Relaxed point defects in AgCu2SbTe4 (I-42m)

Each is one defect in a periodic cell, named by the atoms that it adds and removes. Nearby atoms may have rearranged, and its site needn't be the most stable one. Unless it was free, the lattice is the bulk crystal's, which may come from another functional.

One interstitial F atom (Ag8Cu16FSb8Te32), relaxed in r2SCAN with the lattice free:
65
Lattice="-12.4325 0.024 0.0156 6.1889 6.1889 12.2407 -0.0787 24.8342 24.4814" pbc="T T T"
Te -10.882 1.57 1.731
Te -4.675 1.563 1.694
Ag -3.115 3.135 6.128
Te -7.818 4.634 7.845
Te -10.876 7.807 7.846
Te -4.667 7.786 7.823
Te -1.564 4.65 7.86
Cu -9.35 6.214 9.168
Cu -3.141 6.21 9.155
Cu -0.008 9.276 9.22
Te -7.772 7.746 10.499
Te -1.567 7.711 10.521
Sb -9.333 9.343 12.231
Sb -3.131 9.322 12.23
Te -4.701 13.967 13.935
Te -7.773 10.922 13.973
Te -1.551 10.901 13.958
Te -10.908 14.001 13.963
Cu 0.002 9.335 15.27
Cu -6.195 9.377 15.286
Cu -9.336 12.463 15.301
Cu -3.117 12.455 15.27
Te -4.623 10.881 16.629
Te 1.561 10.867 16.616
Te -7.792 14.01 16.63
Te -1.586 14.013 16.616
F -7.696 17.213 17.137
Sb -6.467 18.442 18.199
Sb -6.25 12.418 18.345
Sb -0.054 12.398 18.343
Ag -3.129 15.526 18.369
Ag -9.346 15.563 18.413
Te -4.782 20.127 19.99
Te -1.614 17.077 20.101
Te -10.913 20.222 20.087
Te -7.848 17.061 20.263
Cu -0.054 15.5 21.395
Cu -3.215 18.654 21.358
Cu 3.012 18.634 21.461
Te -4.722 17.101 22.744
Te -7.808 20.187 22.744
Te -1.618 20.156 22.716
Te 1.447 17.075 22.761
Ag -0.083 18.649 24.459
Ag -6.259 18.651 24.474
Sb -9.377 21.765 24.472
Sb -3.151 21.758 24.456
Te -7.798 23.325 26.213
Te -1.602 23.307 26.22
Cu -0.005 21.744 27.532
Cu -6.257 21.762 27.542
Cu -9.343 24.903 27.527
Cu -3.165 24.904 27.532
Te 1.611 23.273 28.836
Te -1.636 26.52 28.836
Te -4.71 23.306 28.87
Te -7.839 26.475 28.87
Sb -6.302 24.848 30.586
Ag 2.976 27.885 30.611
Cu -6.317 27.937 33.65
Cu -0.066 27.883 33.599
Te -4.785 29.515 34.981
Te 1.435 29.48 34.957
Ag -0.071 31.015 36.7
Ag 6.108 31.018 36.715
